Relaxed structures from a DFT study of Mg on Ga's site at the Ga core of the 90° Shockley partial in GaAs (F-43m)

They can include metastable forms and reference structures, such as a clean host or a free molecule. Learned potentials proposed many of the starting structures, and made any amorphous part.

The defect in the dipole's cell (As288Ga287Mg, charge -1), relaxed in r2SCAN:
576
Lattice="19.6274 -19.6999 0.0151 21.968 19.6999 -0.0305 0 0 16.0337" pbc="T T T"
As 20.455 -16.825 0.048
Ga 22.736 -15.987 0.042
As 15.682 -13.54 0.03
As 22.63 -13.533 0.023
Ga 18 -12.717 0.027
Ga 24.905 -12.665 0.01
As 10.981 -10.263 0.032
As 17.969 -10.256 0.015
Ga 13.313 -9.428 0.01
Ga 20.285 -9.435 0.008
Ga 8.631 -6.104 0.029
Ga 15.7 -6.142 0.001
As 36.238 -3.782 -0.008
As 8.579 -3.625 0.036
Ga 3.84 -2.874 0.045
As 38.26 -0.435 0.004
As 35.456 2.816 0.024
As 7.631 2.925 0.005
Ga 30.601 3.598 0.042
Ga 37.764 3.7 0.018
As 30.603 6.091 0.014
As 23.577 6.163 -0.013
Ga 32.94 6.944 0.007
Ga 18.981 6.983 -0.016
Ga 25.914 6.973 -0.007
As 19.015 9.434 -0.006
As 25.955 9.44 -0.002
Ga 14.438 10.224 0.005
Ga 21.318 10.258 -0.005
Ga 28.285 10.264 0.01
As 14.411 12.657 0.038
As 21.29 12.712 0.003
As 28.275 12.739 0.004
Ga 16.697 13.482 -0.011
Ga 23.595 13.536 0.003
As 23.502 15.992 0.01
Ga 18.864 16.801 0.002
As 3.527 -0.417 0.136
Ga 1.186 0.422 0.091
Ga 8.04 0.488 0.104
Ga 31.889 -3.007 0.152
As 32.452 -0.62 0.628
As 34.702 -0.605 1.787
As 12.256 -3.614 1.912
As 28.752 -0.466 1.883
As 14.95 -0.38 1.938
Ga 24.302 0.424 1.911
Ga 10.979 0.675 1.903
As 16.991 -16.824 2.045
Ga 19.291 -15.991 2.046
As 19.172 -13.538 2.029
As 26.047 -13.486 2.002
Ga 14.468 -12.76 2.032
Ga 21.473 -12.714 2.023
As 14.465 -10.275 2.021
As 21.438 -10.26 2.01
As 28.306 -10.237 1.984
Ga 30.619 -9.489 1.987
Ga 9.815 -9.41 2.039
Ga 16.797 -9.444 2.02
Ga 23.737 -9.426 2.005
As 30.607 -7.069 1.986
As 16.837 -6.975 2.015
As 23.766 -6.977 1.993
As 9.83 -6.915 2.034
Ga 19.171 -6.155 2.003
Ga 26.071 -6.162 1.983
Ga 12.18 -6.094 1.97
As 19.291 -3.696 1.998
As 26.16 -3.71 1.969
Ga 35.111 -3.02 2.01
Ga 21.627 -2.86 1.98
Ga 28.468 -2.922 1.972
Ga 14.674 -2.811 1.992
As 21.94 -0.412 1.962
Ga 17.306 0.402 1.958
Ga 39.289 0.421 2.027
As 4.255 2.875 2.031
As 17.66 2.855 1.97
As 24.624 2.87 1.966
As 10.902 3.069 1.973
Ga 34.155 3.552 2.016
Ga 19.979 3.691 1.977
Ga 27.008 3.654 1.975
Ga 6.492 3.781 2.006
Ga 13.244 3.804 1.959
As 27.085 6.128 1.988
As 34.099 6.06 2.006
As 13.249 6.229 1.997
As 20.109 6.15 1.989
Ga 29.436 6.931 2.024
Ga 8.699 7.039 1.954
Ga 15.563 6.981 1.99
Ga 22.425 6.981 1.992
As 15.576 9.417 2.006
As 22.471 9.441 2.001
As 29.461 9.421 2.012
Ga 17.867 10.248 2.001
Ga 24.791 10.266 2.003
As 17.83 12.695 2.01
As 24.776 12.73 2.009
Ga 20.119 13.524 2.005
Ga 27.097 13.566 2.014
As 20.014 15.976 2.01
Ga 22.296 16.812 2.007
As 21.989 19.27 2.023
Ga 32.898 -6.296 2.084
As 5.061 -3.666 2.052
Ga 7.386 -2.794 2.075
Ga 4.721 0.437 2.104
As 31.702 2.76 2.097
As 32.86 -3.875 2.179
As 7.146 -0.323 2.235
Ga 31.022 0.369 2.325
As 11.74 -0.439 3.891
As 25.334 -0.423 3.944
Ga 27.649 0.382 3.881
As 20.446 -16.832 4.048
As 15.673 -13.556 4.034
As 22.618 -13.546 4.028
Ga 17.993 -12.731 4.029
Ga 24.902 -12.711 4.024
As 10.98 -10.278 4.037
As 17.968 -10.271 4.018
As 24.861 -10.269 4.008
Ga 27.154 -9.463 3.994
Ga 13.305 -9.414 4.022
Ga 20.284 -9.446 4.012
As 20.322 -6.989 4
As 27.152 -7.035 3.989
As 13.328 -6.925 4.005
Ga 29.464 -6.322 3.988
Ga 22.633 -6.154 3.993
Ga 15.681 -6.129 4.019
Ga 8.669 -6.043 4.048
As 29.453 -3.913 3.962
As 15.775 -3.663 4.021
As 22.746 -3.7 3.978
Ga 3.802 -2.879 4.041
Ga 11.14 -2.852 3.958
Ga 18.145 -2.851 3.997
Ga 25.06 -2.874 3.968
As 3.483 -0.421 4.041
As 18.421 -0.4 3.994
As 38.086 -0.433 3.967
Ga 1.144 0.413 4.034
Ga 14.074 0.418 4.026
Ga 20.798 0.419 3.973
Ga 35.684 0.391 3.982
As 28.144 2.815 4
As 35.413 2.844 4.014
As 14.271 2.883 3.97
As 21.124 2.867 3.975
As 7.56 3.013 4.037
Ga 16.578 3.693 3.984
Ga 23.469 3.693 3.974
Ga 37.748 3.682 4.007
Ga 9.808 3.888 4.031
As 16.672 6.147 3.998
As 23.586 6.156 3.988
As 9.832 6.295 3.97
Ga 32.939 6.925 4.018
Ga 12.137 7.04 4
Ga 18.975 6.972 3.995
Ga 25.923 6.971 3.992
As 19.006 9.425 4.005
As 25.967 9.443 4.001
As 12.13 9.459 3.996
Ga 14.443 10.207 4.019
Ga 21.308 10.254 4.004
Ga 28.3 10.278 4.013
As 21.275 12.709 4.011
As 28.305 12.765 4.014
Ga 16.683 13.507 4.021
Ga 23.579 13.531 4.008
As 23.472 15.986 4.011
Ga 18.844 16.816 4.007
Ga 22.73 -15.995 4.05
As 36.217 -3.746 4.055
As 8.679 -3.533 4.063
Ga 30.569 3.605 4.095
As 30.59 6.092 4.054
As 14.422 12.628 4.054
Ga 31.675 -3.044 4.169
Ga 8.09 0.637 4.371
As 31.141 -0.641 4.589
Ga 10.281 0.631 5.495
As 28.864 -0.635 5.733
Ga 28.41 -3.032 5.949
As 16.956 -16.835 6.049
Ga 19.264 -16.011 6.047
As 19.157 -13.555 6.037
As 26.035 -13.494 6.044
Ga 14.504 -12.725 6.041
Ga 21.46 -12.729 6.033
As 14.485 -10.254 6.022
As 21.425 -10.274 6.019
As 28.298 -10.235 6.005
Ga 30.607 -9.469 6.016
Ga 9.818 -9.421 6.044
Ga 16.814 -9.442 6.021
Ga 23.723 -9.442 6.01
As 16.855 -6.981 6.005
As 23.745 -6.995 6
As 30.595 -7.05 6.017
As 9.829 -6.926 6.048
Ga 19.183 -6.157 6.002
Ga 26.048 -6.196 5.993
Ga 12.175 -6.086 6.029
As 26.107 -3.753 5.979
As 5.004 -3.712 6.039
As 19.308 -3.699 5.984
As 12.229 -3.596 6.036
Ga 21.642 -2.863 5.985
Ga 35.042 -2.898 6.046
Ga 14.641 -2.797 6.042
As 21.943 -0.415 5.966
As 34.722 -0.448 6.027
Ga 17.311 0.418 6.039
Ga 24.276 0.429 5.963
Ga 39.231 0.404 6.003
As 4.226 2.874 6.047
As 17.684 2.864 5.992
As 24.607 2.874 5.984
As 10.941 2.958 5.951
Ga 13.232 3.75 5.984
Ga 20.005 3.689 5.985
Ga 26.976 3.68 5.982
As 20.116 6.149 5.996
As 27.074 6.145 6.003
As 34.151 6.135 6.024
As 13.256 6.189 5.987
Ga 8.689 7.04 5.991
Ga 15.559 6.979 6.007
Ga 22.432 6.972 5.994
Ga 29.423 6.952 6.041
As 15.574 9.417 6.026
As 22.468 9.431 6.004
As 29.455 9.433 6.025
Ga 24.785 10.247 6.006
Ga 17.866 10.251 6.009
As 17.828 12.698 6.022
As 24.754 12.707 6.009
Ga 20.113 13.54 6.012
Ga 27.068 13.531 6.012
As 20.006 15.994 6.016
Ga 22.29 16.824 6.014
As 21.984 19.283 6.006
Ga 32.892 -6.274 6.062
As 32.839 -3.858 6.119
Ga 7.302 -2.826 6.05
As 6.754 -0.411 6.133
Ga 4.477 0.413 6.091
As 31.886 2.835 6.098
Ga 34.228 3.665 6.056
Ga 6.476 3.769 6.06
As 14.913 -0.34 6.171
Ga 32.389 0.426 6.351
As 10.17 -0.404 7.732
Ga 10.818 -2.799 7.942
As 25.479 -0.422 7.908
Ga 27.888 0.395 7.859
As 15.677 -13.553 8.049
As 22.613 -13.545 8.04
Ga 17.995 -12.731 8.044
Ga 24.887 -12.679 8.032
As 17.97 -10.271 8.028
As 24.859 -10.242 8.019
Ga 13.314 -9.439 8.03
Ga 20.284 -9.442 8.024
Ga 27.155 -9.434 8.005
As 13.358 -6.963 8.007
As 20.321 -6.983 8.011
As 27.163 -7.004 8.004
Ga 15.705 -6.158 8.01
Ga 22.635 -6.151 8.006
Ga 29.464 -6.232 8.013
Ga 8.596 -6.136 8.05
As 29.48 -3.81 7.989
As 15.833 -3.701 7.992
As 22.755 -3.692 7.993
As 36.195 -3.731 8.046
Ga 18.191 -2.874 7.996
Ga 25.076 -2.862 7.987
As 18.533 -0.428 7.975
As 38.182 -0.429 8.036
Ga 20.852 0.42 7.97
As 28.181 2.841 7.962
As 35.432 2.802 8.045
As 7.629 2.884 8.026
As 21.135 2.87 7.992
As 14.359 3.013 8.004
Ga 23.472 3.701 7.992
Ga 37.736 3.682 8.037
Ga 9.863 3.801 7.964
Ga 16.645 3.761 8
As 30.6 6.089 8.04
As 9.836 6.229 7.974
As 16.71 6.195 8.009
As 23.58 6.157 8.003
Ga 32.944 6.929 8.036
Ga 12.137 7.007 7.989
Ga 19.004 7.003 8.002
Ga 25.915 6.964 8.011
As 12.133 9.432 7.992
As 19.022 9.449 8.012
As 25.948 9.427 8.015
Ga 14.431 10.236 8.028
Ga 28.275 10.244 8.031
Ga 21.322 10.268 8.008
As 21.283 12.721 8.013
As 28.249 12.711 8.023
Ga 16.67 13.528 8.019
Ga 23.585 13.538 8.015
As 23.481 15.992 8.015
Ga 18.832 16.817 8.021
As 20.426 -16.835 8.057
Ga 22.707 -15.999 8.056
As 10.982 -10.275 8.052
As 8.508 -3.675 8.057
Ga 31.746 -2.993 8.119
Ga 3.813 -2.875 8.055
As 3.469 -0.423 8.131
Ga 35.813 0.326 8.105
Ga 1.126 0.408 8.071
Ga 7.888 0.403 8.125
Ga 30.595 3.598 8.076
As 14.397 12.669 8.064
Ga 13.872 0.632 8.243
As 32.231 -0.682 8.446
Ga 11.651 0.631 9.34
As 12.249 -3.579 9.886
As 28.736 -0.476 9.947
Ga 24.326 0.42 9.928
As 10.976 2.951 9.933
As 19.169 -13.544 10.049
As 26.043 -13.5 10.017
Ga 21.467 -12.719 10.042
As 14.468 -10.282 10.04
As 21.433 -10.263 10.03
As 28.304 -10.233 10
Ga 16.803 -9.458 10.031
Ga 30.615 -9.471 10.002
Ga 23.73 -9.428 10.025
As 30.609 -7.054 10.002
As 16.849 -6.994 10.019
As 23.756 -6.978 10.015
As 9.834 -6.912 10.044
Ga 19.179 -6.162 10.016
Ga 26.059 -6.165 10.008
Ga 12.182 -6.067 9.974
As 19.31 -3.702 10.008
As 26.145 -3.715 10
Ga 21.644 -2.859 9.997
Ga 28.452 -2.928 9.994
Ga 14.695 -2.823 9.973
As 15.224 -0.41 9.975
As 21.97 -0.412 9.97
Ga 17.509 0.413 10.003
Ga 39.311 0.41 10.035
As 4.237 2.87 10.041
As 17.715 2.872 10
As 24.631 2.869 9.988
Ga 20.019 3.703 10.001
Ga 27.013 3.654 9.996
Ga 6.483 3.76 9.995
Ga 13.221 3.84 9.987
As 34.105 6.042 10.035
As 27.088 6.128 10.009
As 20.126 6.159 10.005
As 13.273 6.256 10.007
Ga 8.693 7.042 9.965
Ga 15.579 7.007 10.013
Ga 22.437 6.987 10.008
As 15.583 9.439 10.025
As 22.473 9.445 10.014
As 29.464 9.418 10.034
Ga 17.872 10.266 10.015
Ga 24.789 10.266 10.018
As 17.831 12.71 10.018
As 24.765 12.727 10.022
Ga 20.12 13.535 10.018
Ga 27.083 13.558 10.03
As 20.015 15.982 10.016
Ga 22.295 16.814 10.02
As 22.011 19.272 10.043
As 16.98 -16.833 10.064
Ga 19.276 -16 10.063
Ga 14.467 -12.768 10.054
Ga 9.819 -9.408 10.056
Ga 32.888 -6.218 10.096
As 32.858 -3.797 10.144
As 5.033 -3.679 10.064
Ga 7.349 -2.808 10.104
Ga 35.099 -2.829 10.059
As 34.656 -0.443 10.096
Ga 4.654 0.424 10.122
As 31.721 2.727 10.108
Ga 34.178 3.522 10.063
Ga 29.441 6.926 10.052
As 7.032 -0.352 10.264
Ga 31.051 0.322 10.278
As 11.803 -0.368 11.647
Ga 11.198 -2.755 11.945
Ga 27.632 0.39 11.915
Ga 35.968 0.379 11.931
Ga 9.85 3.849 11.938
As 22.621 -13.545 12.048
Ga 18.003 -12.72 12.05
Ga 24.905 -12.709 12.032
As 17.974 -10.262 12.039
As 24.865 -10.265 12.025
Ga 27.158 -9.457 12.009
Ga 13.304 -9.407 12.032
Ga 20.287 -9.439 12.032
As 20.322 -6.983 12.023
As 27.158 -7.029 12.009
As 13.33 -6.917 12.006
Ga 29.468 -6.307 12.003
Ga 15.691 -6.149 12.014
Ga 22.632 -6.148 12.017
As 29.47 -3.899 11.983
As 15.803 -3.695 11.995
As 22.747 -3.695 12.008
As 36.246 -3.737 12.031
Ga 18.17 -2.862 12.006
Ga 25.062 -2.871 12.001
As 18.537 -0.418 12.036
As 25.323 -0.421 11.983
Ga 14.123 0.378 11.968
Ga 20.871 0.421 12.001
As 28.148 2.816 12.022
As 14.287 2.869 11.962
As 21.142 2.874 12.005
As 7.581 3.005 12.024
Ga 16.579 3.691 11.997
Ga 23.48 3.701 11.996
Ga 37.759 3.697 12.034
As 16.682 6.147 12.01
As 23.592 6.164 12.007
As 9.845 6.27 11.957
Ga 32.944 6.924 12.033
Ga 18.982 6.974 12.008
Ga 25.927 6.981 12.009
Ga 12.137 7.061 11.994
As 19.013 9.426 12.013
As 12.131 9.479 12.006
As 25.971 9.453 12.017
Ga 14.442 10.237 12.03
Ga 21.313 10.257 12.019
Ga 28.305 10.29 12.029
As 21.28 12.711 12.022
As 28.314 12.778 12.026
Ga 16.695 13.525 12.029
Ga 23.583 13.534 12.025
As 23.478 15.989 12.028
Ga 18.881 16.816 12.033
As 20.446 -16.831 12.068
Ga 22.73 -15.996 12.062
As 15.69 -13.544 12.054
As 10.982 -10.277 12.054
Ga 8.681 -6.02 12.054
As 8.716 -3.507 12.059
Ga 3.808 -2.88 12.063
As 3.509 -0.419 12.103
As 38.295 -0.43 12.072
Ga 1.172 0.417 12.069
As 35.461 2.825 12.061
Ga 30.59 3.567 12.105
As 30.601 6.069 12.076
As 14.424 12.663 12.056
Ga 31.7 -3.027 12.164
Ga 8.073 0.618 12.326
As 31.221 -0.627 12.645
Ga 10.36 0.711 13.257
As 28.9 -0.602 13.746
As 10.956 2.999 13.922
As 21.434 -10.262 14.039
As 14.485 -10.243 14.036
As 28.312 -10.235 14.013
Ga 30.616 -9.455 14.032
Ga 16.814 -9.431 14.04
Ga 23.732 -9.431 14.026
As 16.849 -6.971 14.026
As 23.757 -6.984 14.02
As 30.612 -7.031 14.031
Ga 19.179 -6.154 14.024
Ga 26.062 -6.183 14.013
Ga 12.185 -6.067 14.029
As 19.302 -3.699 14.014
As 26.138 -3.74 14.006
As 12.261 -3.577 14.023
Ga 28.443 -2.994 13.965
Ga 21.635 -2.861 14.011
Ga 35.109 -2.914 14.027
Ga 14.69 -2.828 14.005
As 34.893 -0.453 13.952
As 15.014 -0.41 14.04
As 21.943 -0.413 14.02
Ga 17.352 0.404 14.022
Ga 24.264 0.437 13.997
As 17.67 2.858 14.011
As 24.609 2.881 14.009
Ga 19.99 3.69 14.006
Ga 26.977 3.691 13.997
Ga 6.495 3.78 14.039
Ga 13.254 3.786 13.966
As 20.114 6.15 14.013
As 34.157 6.143 14.042
As 13.257 6.217 13.976
As 27.075 6.155 14.02
Ga 8.709 7.032 13.981
Ga 15.561 6.988 14.011
Ga 22.431 6.977 14.012
Ga 29.427 6.954 14.05
As 15.579 9.426 14.03
As 22.471 9.436 14.021
As 29.46 9.439 14.038
Ga 17.874 10.243 14.019
Ga 24.789 10.256 14.023
As 17.846 12.685 14.021
As 24.766 12.718 14.027
Ga 20.13 13.529 14.033
Ga 27.084 13.546 14.027
As 20.035 15.979 14.037
Ga 22.316 16.819 14.042
As 16.986 -16.827 14.077
Ga 19.285 -15.996 14.074
As 19.171 -13.54 14.058
As 26.05 -13.485 14.051
Ga 14.509 -12.714 14.052
Ga 21.471 -12.717 14.051
Ga 9.82 -9.407 14.056
As 9.839 -6.91 14.054
Ga 32.912 -6.256 14.077
As 32.885 -3.828 14.124
As 5.035 -3.694 14.057
Ga 7.354 -2.835 14.056
Ga 4.554 0.428 14.142
Ga 39.384 0.427 14.054
As 31.929 2.803 14.128
As 4.247 2.881 14.06
Ga 34.263 3.677 14.056
As 22.084 19.283 14.07
As 6.878 -0.405 14.192
Ga 32.628 0.414 14.353
As 10.658 -0.309 15.742
As 25.466 -0.416 15.93
Ga 27.867 0.408 15.85
Mg 13.56 0.481 15.931
Ga 9.857 3.824 15.932
As 24.881 -10.224 16.033
Ga 27.183 -9.416 16.016
As 13.354 -6.953 16.019
As 20.319 -6.977 16.032
As 27.204 -6.974 16.018
Ga 29.512 -6.182 16.028
Ga 22.635 -6.149 16.024
As 15.811 -3.686 16.024
As 22.753 -3.691 16.015
As 29.569 -3.732 16.009
Ga 18.168 -2.871 16.019
Ga 25.074 -2.857 15.999
Ga 10.927 -2.79 15.988
As 18.477 -0.424 16.019
Ga 20.807 0.422 16.009
Ga 35.946 0.372 15.956
As 28.182 2.849 15.974
As 14.262 2.947 15.989
As 21.119 2.871 16.012
Ga 16.555 3.718 16.005
Ga 23.46 3.706 16.009
As 9.847 6.245 15.985
As 16.681 6.164 16.015
Ga 12.152 7.005 15.996
As 12.138 9.43 16.007
